Relaxed structures: Fm-3m CaF2(111) on P63/mmc InSe(0001)

7 cells of CaF2(111) on 7 of InSe(0001), with [3-2-1] along [5-4-10]; the film is strained by +4.9% and +4.9% in the plane and −4.4% along its normal. The learned potential PET-MAD placed the film on the substrate, for up to three pairs of terminations. DFT then relaxed up to 6 Å on each side of the interface, with the rest of the substrate held and the rest of the film rigid, and the same atoms of each slab alone.

The interface (42 Ca, 84 F, 42 In and 42 Se atoms), relaxed in r2SCAN+rVV10:
210
Lattice="-2.0128 10.4589 0 -8.0513 -6.9726 0 0 0 56" pbc="T T F"
Se -8.045 -4.643 7.294
Se -6.032 -1.156 7.294
Se -2.006 -1.156 7.294
Se -8.045 2.33 7.294
Se -4.019 2.33 7.294
Se -6.032 5.816 7.294
Se -2.006 5.816 7.294
In -8.045 -2.317 8.563
In -4.02 -2.317 8.563
In -6.033 1.17 8.563
In -2.007 1.17 8.563
In -8.045 4.656 8.563
In -4.02 4.656 8.563
In -2.007 8.142 8.563
In -8.051 -2.324 11.361
In -4.026 -2.324 11.361
In -6.038 1.162 11.361
In -2.013 1.162 11.361
In -8.051 4.648 11.361
In -4.026 4.648 11.361
In -2.013 8.135 11.361
Se -8.051 -4.648 12.629
Se -6.038 -1.162 12.629
Se -2.013 -1.162 12.629
Se -8.051 2.324 12.629
Se -4.026 2.324 12.629
Se -6.038 5.811 12.629
Se -2.013 5.811 12.629
Se -8.051 -2.324 15.758
Se -4.026 -2.324 15.758
Se -6.038 1.162 15.758
Se -2.013 1.162 15.758
Se -8.051 4.648 15.758
Se -4.026 4.648 15.758
Se -2.013 8.135 15.758
In -8.051 -4.648 17.026
In -6.038 -1.162 17.026
In -2.013 -1.162 17.026
In -8.051 2.324 17.026
In -4.026 2.324 17.026
In -6.038 5.811 17.026
In -2.013 5.811 17.026
In -8.051 -4.648 19.817
In -6.038 -1.162 19.817
In -2.013 -1.162 19.817
In -8.051 2.324 19.817
In -4.026 2.324 19.817
In -6.038 5.811 19.817
In -2.013 5.811 19.817
Se -8.051 -2.324 21.084
Se -4.026 -2.324 21.084
Se -6.038 1.162 21.084
Se -2.013 1.162 21.084
Se -8.051 4.648 21.084
Se -4.026 4.648 21.084
Se -2.013 8.135 21.084
Se -8.051 -4.648 24.213
Se -6.038 -1.162 24.213
Se -2.013 -1.162 24.213
Se -8.051 2.324 24.213
Se -4.026 2.324 24.213
Se -6.038 5.811 24.213
Se -2.013 5.811 24.213
In -8.056 -2.324 25.466
In -4.02 -2.328 25.474
In -6.036 1.167 25.474
In -2.015 1.159 25.484
In -8.054 4.648 25.481
In -4.026 4.648 25.484
In -2.012 8.139 25.482
In -8.069 -2.327 28.244
In -4.003 -2.341 28.257
In -2.023 1.149 28.272
In -6.033 1.177 28.258
In -8.061 4.649 28.269
In -4.028 4.645 28.281
In -2.009 8.15 28.269
Se -8.073 -4.643 29.523
Se -6.031 -1.174 29.473
Se -2.011 -1.172 29.549
Se -8.038 2.325 29.538
Se -4.014 2.32 29.544
Se -6.055 5.796 29.537
Se -2.015 5.837 29.525
F -6.792 -4.918 32.337
F -2.526 0.59 32.285
F -9.477 1.553 32.296
F -5.727 3.073 32.291
F -1.937 4.489 32.334
F -5.086 7.094 32.304
F -6.292 -0.903 32.447
Ca -7.705 -2.764 33.037
Ca -3.955 -1.241 33.027
Ca -0.232 0.235 33.021
Ca -7.149 1.25 33.021
Ca -3.392 2.722 32.994
Ca -6.546 5.221 32.997
Ca -2.822 6.719 33.006
F -5.38 -3.085 33.718
F -8.611 -0.59 33.721
F -4.815 0.932 33.714
F -1.065 2.369 33.725
F -8.012 3.37 33.72
F -4.257 4.894 33.695
F -3.684 8.901 33.73
F -7.703 -2.749 35.284
F -3.968 -1.245 35.283
F -0.226 0.235 35.29
F -7.131 1.232 35.278
F -3.384 2.741 35.267
F -6.553 5.209 35.267
F -2.835 6.719 35.275
Ca -5.401 -3.081 35.992
Ca -8.573 -0.589 35.992
Ca -4.831 0.909 35.99
Ca -1.094 2.395 35.994
Ca -7.994 3.396 35.992
Ca -4.255 4.888 35.983
Ca -3.679 8.873 35.997
F -6.839 -4.905 36.691
F -6.269 -0.922 36.691
F -2.532 0.578 36.692
F -9.431 1.563 36.692
F -5.69 3.061 36.69
F -1.955 4.56 36.69
F -5.124 7.046 36.691
F -5.405 -3.08 38.281
F -8.569 -0.59 38.281
F -4.83 0.904 38.281
F -1.092 2.398 38.281
F -7.993 3.395 38.281
F -4.255 4.889 38.281
F -3.68 8.873 38.281
Ca -6.844 -4.906 38.983
Ca -6.269 -0.922 38.983
Ca -2.531 0.572 38.983
Ca -9.432 1.568 38.983
Ca -5.694 3.063 38.983
Ca -1.956 4.557 38.983
Ca -5.119 7.047 38.983
F -7.707 -2.749 39.685
F -3.969 -1.255 39.685
F -0.231 0.239 39.685
F -7.132 1.235 39.685
F -3.394 2.729 39.685
F -6.557 5.22 39.685
F -2.819 6.714 39.685
F -6.843 -4.906 41.277
F -6.268 -0.922 41.277
F -2.53 0.572 41.277
F -9.431 1.568 41.277
F -5.693 3.062 41.277
F -1.955 4.557 41.277
F -5.118 7.047 41.277
Ca -7.707 -2.748 41.979
Ca -3.968 -1.254 41.979
Ca -0.23 0.24 41.979
Ca -7.131 1.236 41.979
Ca -3.393 2.731 41.979
Ca -6.556 5.221 41.979
Ca -2.818 6.715 41.979
F -5.407 -3.081 42.681
F -8.569 -0.591 42.681
F -4.831 0.903 42.681
F -1.093 2.397 42.681
F -7.994 3.394 42.681
F -4.256 4.888 42.681
F -3.681 8.872 42.681
F -7.705 -2.751 44.274
F -3.967 -1.256 44.274
F -0.229 0.238 44.274
F -7.13 1.234 44.274
F -3.392 2.728 44.274
F -6.555 5.218 44.274
F -2.817 6.712 44.274
Ca -5.411 -3.082 44.979
Ca -8.574 -0.592 44.979
Ca -4.836 0.903 44.979
Ca -1.098 2.397 44.979
Ca -7.999 3.393 44.979
Ca -4.261 4.887 44.979
Ca -3.686 8.871 44.979
F -6.843 -4.909 45.691
F -6.268 -0.925 45.691
F -2.53 0.569 45.691
F -9.431 1.565 45.691
F -5.693 3.059 45.691
F -1.955 4.553 45.691
F -5.118 7.044 45.691
F -5.401 -3.083 47.25
F -8.564 -0.593 47.25
F -4.826 0.901 47.25
F -1.088 2.395 47.25
F -7.989 3.391 47.25
F -4.251 4.885 47.25
F -3.676 8.87 47.25
Ca -6.844 -4.913 47.968
Ca -6.269 -0.928 47.968
Ca -2.53 0.566 47.968
Ca -9.432 1.562 47.968
Ca -5.693 3.056 47.968
Ca -1.955 4.55 47.968
Ca -5.118 7.04 47.968
F -7.702 -2.751 48.69
F -3.964 -1.257 48.69
F -0.226 0.237 48.69
F -7.127 1.233 48.69
F -3.389 2.727 48.69
F -6.552 5.217 48.69
F -2.814 6.711 48.69

The strained slab of Fm-3m CaF2(111) alone (42 Ca and 84 F atoms), relaxed in r2SCAN+rVV10:
126
Lattice="-2.0128 10.4589 0 -8.0513 -6.9726 0 0 0 30.24" pbc="T T F"
F -6.84 -4.905 6.912
F -6.265 -0.92 6.912
F -2.526 0.574 6.912
F -9.428 1.57 6.912
F -5.689 3.064 6.912
F -1.951 4.558 6.912
F -5.114 7.048 6.912
Ca -7.705 -2.746 7.633
Ca -3.967 -1.252 7.633
Ca -0.229 0.242 7.633
Ca -7.13 1.238 7.633
Ca -3.392 2.732 7.633
Ca -6.555 5.222 7.633
Ca -2.817 6.716 7.633
F -5.404 -3.08 8.351
F -8.567 -0.59 8.351
F -4.829 0.904 8.351
F -1.091 2.398 8.351
F -7.992 3.395 8.351
F -4.254 4.889 8.351
F -3.679 8.873 8.351
F -7.705 -2.748 9.91
F -3.967 -1.254 9.91
F -0.229 0.24 9.91
F -7.13 1.237 9.91
F -3.392 2.731 9.91
F -6.555 5.221 9.91
F -2.817 6.715 9.91
Ca -5.407 -3.079 10.621
Ca -8.57 -0.589 10.621
Ca -4.832 0.905 10.621
Ca -1.094 2.399 10.621
Ca -7.995 3.395 10.621
Ca -4.257 4.889 10.621
Ca -3.682 8.874 10.621
F -6.844 -4.906 11.325
F -6.269 -0.922 11.325
F -2.531 0.572 11.325
F -9.432 1.568 11.325
F -5.694 3.063 11.325
F -1.956 4.557 11.325
F -5.119 7.047 11.325
F -5.407 -3.079 12.919
F -8.57 -0.589 12.919
F -4.832 0.905 12.919
F -1.094 2.399 12.919
F -7.995 3.395 12.919
F -4.257 4.889 12.919
F -3.682 8.874 12.919
Ca -6.846 -4.905 13.621
Ca -6.271 -0.921 13.621
Ca -2.532 0.573 13.621
Ca -9.434 1.569 13.621
Ca -5.695 3.063 13.621
Ca -1.957 4.558 13.621
Ca -5.12 7.048 13.621
F -7.709 -2.748 14.323
F -3.97 -1.254 14.323
F -0.232 0.24 14.323
F -7.134 1.236 14.323
F -3.395 2.73 14.323
F -6.558 5.22 14.323
F -2.82 6.715 14.323
F -6.845 -4.905 15.914
F -6.27 -0.921 15.914
F -2.532 0.573 15.914
F -9.433 1.569 15.914
F -5.695 3.063 15.914
F -1.957 4.557 15.914
F -5.12 7.048 15.914
Ca -7.708 -2.747 16.616
Ca -3.97 -1.253 16.616
Ca -0.232 0.241 16.616
Ca -7.133 1.237 16.616
Ca -3.395 2.731 16.616
Ca -6.558 5.222 16.616
Ca -2.82 6.716 16.616
F -5.408 -3.08 17.319
F -8.571 -0.59 17.319
F -4.833 0.904 17.319
F -1.095 2.398 17.319
F -7.996 3.394 17.319
F -4.258 4.888 17.319
F -3.683 8.873 17.319
F -7.707 -2.75 18.912
F -3.969 -1.256 18.912
F -0.231 0.238 18.912
F -7.132 1.235 18.912
F -3.394 2.729 18.912
F -6.557 5.219 18.912
F -2.819 6.713 18.912
Ca -5.413 -3.081 19.617
Ca -8.576 -0.591 19.617
Ca -4.838 0.903 19.617
Ca -1.1 2.398 19.617
Ca -8.001 3.394 19.617
Ca -4.263 4.888 19.617
Ca -3.687 8.872 19.617
F -6.845 -4.909 20.329
F -6.27 -0.924 20.329
F -2.532 0.57 20.329
F -9.433 1.566 20.329
F -5.695 3.06 20.329
F -1.956 4.554 20.329
F -5.12 7.044 20.329
F -5.403 -3.083 21.888
F -8.566 -0.592 21.888
F -4.828 0.902 21.888
F -1.089 2.396 21.888
F -7.991 3.392 21.888
F -4.253 4.886 21.888
F -3.677 8.87 21.888
Ca -6.845 -4.912 22.606
Ca -6.27 -0.927 22.606
Ca -2.532 0.567 22.606
Ca -9.433 1.563 22.606
Ca -5.695 3.057 22.606
Ca -1.957 4.551 22.606
Ca -5.12 7.041 22.606
F -7.704 -2.75 23.328
F -3.966 -1.256 23.328
F -0.228 0.238 23.328
F -7.129 1.234 23.328
F -3.391 2.728 23.328
F -6.554 5.218 23.328
F -2.816 6.712 23.328
